Relaxed surfaces of YPd4Cu (I4/mmm)

Miller indices refer to the conventional cell with roughly a = 4.1 Å, c = 22.3 Å. A slab's termination, or an adsorbate's site, needn't be the most stable one. Unless it was free, the lattice is the bulk crystal's, which may come from another functional.

A (116) slab (8 Cu, 32 Pd and 8 Y atoms), relaxed in RPBE:
48
Lattice="5.9287 0 0 0 14.5277 0 0 0 22.6967" pbc="T T F"
Pd 1.465 1.302 7.68
Pd 4.464 1.302 7.68
Y 2.964 3.796 7.771
Pd 0 3.863 7.824
Cu 0 13.565 7.793
Pd 1.481 6.351 7.92
Pd 4.448 6.351 7.92
Cu 2.964 13.642 7.857
Y 0 8.932 7.987
Pd 2.964 8.917 8.023
Pd 1.502 11.404 8.031
Pd 4.427 11.404 8.031
Pd 2.964 2.008 10.047
Pd 1.467 13.979 9.971
Pd 4.462 13.979 9.971
Y 0 1.989 10.054
Cu 0 11.822 10.132
Pd 1.503 4.538 10.191
Pd 4.426 4.538 10.191
Cu 2.964 11.776 10.166
Pd 0 7.1 10.288
Y 2.964 7.103 10.309
Pd 1.455 9.618 10.386
Pd 4.474 9.618 10.386
Pd 1.455 12.19 12.311
Pd 4.474 12.19 12.311
Pd 0 0.18 12.409
Y 2.964 0.178 12.387
Pd 1.503 2.742 12.506
Pd 4.426 2.742 12.506
Cu 2.964 10.032 12.531
Y 0 5.291 12.643
Cu 0 9.986 12.564
Pd 2.964 5.272 12.65
Pd 1.467 7.829 12.725
Pd 4.462 7.829 12.725
Pd 1.502 10.404 14.666
Pd 4.427 10.404 14.666
Y 0 12.876 14.71
Pd 2.964 12.891 14.674
Pd 1.481 0.929 14.776
Pd 4.448 0.929 14.776
Cu 2.964 8.166 14.84
Pd 0 3.418 14.873
Y 2.964 3.484 14.926
Cu 0 8.243 14.904
Pd 1.465 5.978 15.016
Pd 4.464 5.978 15.016

A (116) slab with O added as an adsorbate (8 Cu, 1 O, 32 Pd and 8 Y atoms), relaxed in RPBE with the first 24 atoms held:
49
Lattice="5.9287 0 0 0 14.5277 0 0 0 22.6967" pbc="T T F"
Pd 1.465 1.302 6.43
Pd 4.464 1.302 6.43
Y 2.964 3.796 6.521
Cu 0 13.565 6.543
Pd 0 3.863 6.574
Cu 2.964 13.642 6.607
Pd 1.481 6.351 6.67
Pd 4.448 6.351 6.67
Y 0 8.932 6.737
Pd 2.964 8.917 6.773
Pd 1.502 11.404 6.781
Pd 4.427 11.404 6.781
Pd 1.467 13.979 8.721
Pd 4.462 13.979 8.721
Y 0 1.989 8.804
Pd 2.964 2.008 8.797
Pd 1.503 4.538 8.941
Pd 4.426 4.538 8.941
Cu 0 11.822 8.882
Cu 2.964 11.776 8.916
Pd 0 7.1 9.038
Y 2.964 7.103 9.059
Pd 1.455 9.618 9.136
Pd 4.474 9.618 9.136
Y 2.964 0.172 11.133
Pd 1.451 12.187 11.059
Pd 4.478 12.187 11.059
Pd 0 0.165 11.201
Pd 1.507 2.739 11.251
Pd 4.421 2.739 11.251
Cu 0 9.979 11.314
Cu 2.964 10.034 11.27
Y 0 5.291 11.375
Pd 2.964 5.274 11.397
Pd 1.47 7.829 11.477
Pd 4.459 7.829 11.477
Pd 1.511 10.401 13.41
Pd 4.418 10.401 13.41
Pd 2.964 12.852 13.391
Pd 1.386 0.895 13.55
Pd 4.543 0.895 13.55
Y 0 12.844 13.489
Pd 0 3.463 13.593
Cu 2.964 8.168 13.594
Cu 0 8.269 13.658
Y 2.964 3.507 13.836
Pd 1.438 6.022 13.758
Pd 4.491 6.022 13.758
O 2.964 1.607 14.744

A (116) slab with O added as an adsorbate (8 Cu, 1 O, 32 Pd and 8 Y atoms), relaxed in RPBE with the first 24 atoms held:
49
Lattice="5.9287 0 0 0 14.5277 0 0 0 22.6967" pbc="T T F"
Pd 1.465 1.302 6.43
Pd 4.464 1.302 6.43
Y 2.964 3.796 6.521
Cu 0 13.565 6.543
Pd 0 3.863 6.574
Cu 2.964 13.642 6.607
Pd 1.481 6.351 6.67
Pd 4.448 6.351 6.67
Y 0 8.932 6.737
Pd 2.964 8.917 6.773
Pd 1.502 11.404 6.781
Pd 4.427 11.404 6.781
Pd 1.467 13.979 8.721
Pd 4.462 13.979 8.721
Y 0 1.989 8.804
Pd 2.964 2.008 8.797
Pd 1.503 4.538 8.941
Pd 4.426 4.538 8.941
Cu 0 11.822 8.882
Cu 2.964 11.776 8.916
Pd 0 7.1 9.038
Y 2.964 7.103 9.059
Pd 1.455 9.618 9.136
Pd 4.474 9.618 9.136
Pd 0 0.179 11.145
Y 2.964 0.163 11.122
Pd 1.451 12.188 11.063
Pd 4.477 12.188 11.063
Pd 1.497 2.741 11.244
Pd 4.431 2.741 11.244
Cu 0 9.987 11.32
Cu 2.964 10.019 11.278
Y 0 5.287 11.408
Pd 2.964 5.288 11.392
Pd 1.456 7.81 11.473
Pd 4.472 7.81 11.473
Pd 1.505 10.447 13.41
Pd 4.424 10.447 13.41
Pd 2.964 12.92 13.431
Pd 1.463 0.895 13.519
Pd 4.466 0.895 13.519
Y 0 12.886 13.481
Pd 0 3.414 13.596
Cu 2.964 8.244 13.56
Cu 0 8.31 13.62
Y 2.964 3.413 13.745
Pd 1.39 6.109 13.88
Pd 4.539 6.109 13.88
O 2.964 5.164 14.871

A (116) slab with CO added as an adsorbate (1 C, 8 Cu, 1 O, 32 Pd and 8 Y atoms), relaxed in RPBE with the first 24 atoms held:
50
Lattice="5.9287 0 0 0 14.5277 0 0 0 22.6967" pbc="T T F"
Pd 1.465 1.302 6.43
Pd 4.464 1.302 6.43
Y 2.964 3.796 6.521
Cu 0 13.565 6.543
Pd 0 3.863 6.574
Cu 2.964 13.642 6.607
Pd 1.481 6.351 6.67
Pd 4.448 6.351 6.67
Y 0 8.932 6.737
Pd 2.964 8.917 6.773
Pd 1.502 11.404 6.781
Pd 4.427 11.404 6.781
Pd 1.467 13.979 8.721
Pd 4.462 13.979 8.721
Y 0 1.989 8.804
Pd 2.964 2.008 8.797
Pd 1.503 4.538 8.941
Pd 4.426 4.538 8.941
Cu 0 11.822 8.882
Cu 2.964 11.776 8.916
Pd 0 7.1 9.038
Y 2.964 7.103 9.059
Pd 1.455 9.618 9.136
Pd 4.474 9.618 9.136
Y 2.964 0.174 11.099
Pd 1.463 12.192 11.074
Pd 4.466 12.192 11.074
Pd 0 0.163 11.192
Pd 1.511 2.728 11.273
Pd 4.418 2.728 11.273
Cu 0 9.981 11.313
Cu 2.964 10.02 11.264
Y 0 5.279 11.382
Pd 2.964 5.27 11.393
Pd 1.463 7.82 11.484
Pd 4.466 7.82 11.484
Pd 1.518 10.4 13.408
Pd 4.411 10.4 13.408
Y 0 12.782 13.464
Pd 2.965 12.922 13.503
Pd 1.503 0.897 13.582
Pd 4.426 0.897 13.582
Pd 0 3.395 13.616
Cu 2.964 8.15 13.599
Y 2.964 3.556 13.689
Cu 0 8.249 13.665
Pd 1.452 5.972 13.761
Pd 4.477 5.972 13.761
C 2.965 0.02 14.836
O 2.964 0.01 16.034

A (116) slab with CO added as an adsorbate (1 C, 8 Cu, 1 O, 32 Pd and 8 Y atoms), relaxed in RPBE with the first 24 atoms held:
50
Lattice="5.9287 0 0 0 14.5277 0 0 0 22.6967" pbc="T T F"
Pd 1.465 1.302 6.43
Pd 4.464 1.302 6.43
Y 2.964 3.796 6.521
Cu 0 13.565 6.543
Pd 0 3.863 6.574
Cu 2.964 13.642 6.607
Pd 1.481 6.351 6.67
Pd 4.448 6.351 6.67
Y 0 8.932 6.737
Pd 2.964 8.917 6.773
Pd 1.502 11.404 6.781
Pd 4.427 11.404 6.781
Pd 1.467 13.979 8.721
Pd 4.462 13.979 8.721
Y 0 1.989 8.804
Pd 2.964 2.008 8.797
Pd 1.503 4.538 8.941
Pd 4.426 4.538 8.941
Cu 0 11.822 8.882
Cu 2.964 11.776 8.916
Pd 0 7.1 9.038
Y 2.964 7.103 9.059
Pd 1.455 9.618 9.136
Pd 4.474 9.618 9.136
Y 2.965 0.169 11.132
Pd 1.451 12.187 11.065
Pd 4.479 12.187 11.064
Pd 0.001 0.177 11.164
Pd 1.497 2.747 11.265
Pd 4.434 2.746 11.265
Cu 0 9.97 11.315
Cu 2.965 10.025 11.27
Y 0.001 5.292 11.357
Pd 2.965 5.262 11.43
Pd 1.466 7.809 11.494
Pd 4.464 7.809 11.493
Pd 1.51 10.397 13.407
Pd 4.421 10.398 13.406
Pd 2.965 12.891 13.421
Pd 1.475 0.928 13.524
Pd 4.456 0.928 13.524
Y 0.001 12.856 13.472
Cu 2.967 8.15 13.594
Y 2.966 3.397 13.657
Pd 0.002 3.455 13.693
Cu 0 8.267 13.665
Pd 1.44 5.961 13.835
Pd 4.493 5.96 13.836
C 0.003 5.044 15.081
O 0.004 4.993 16.275
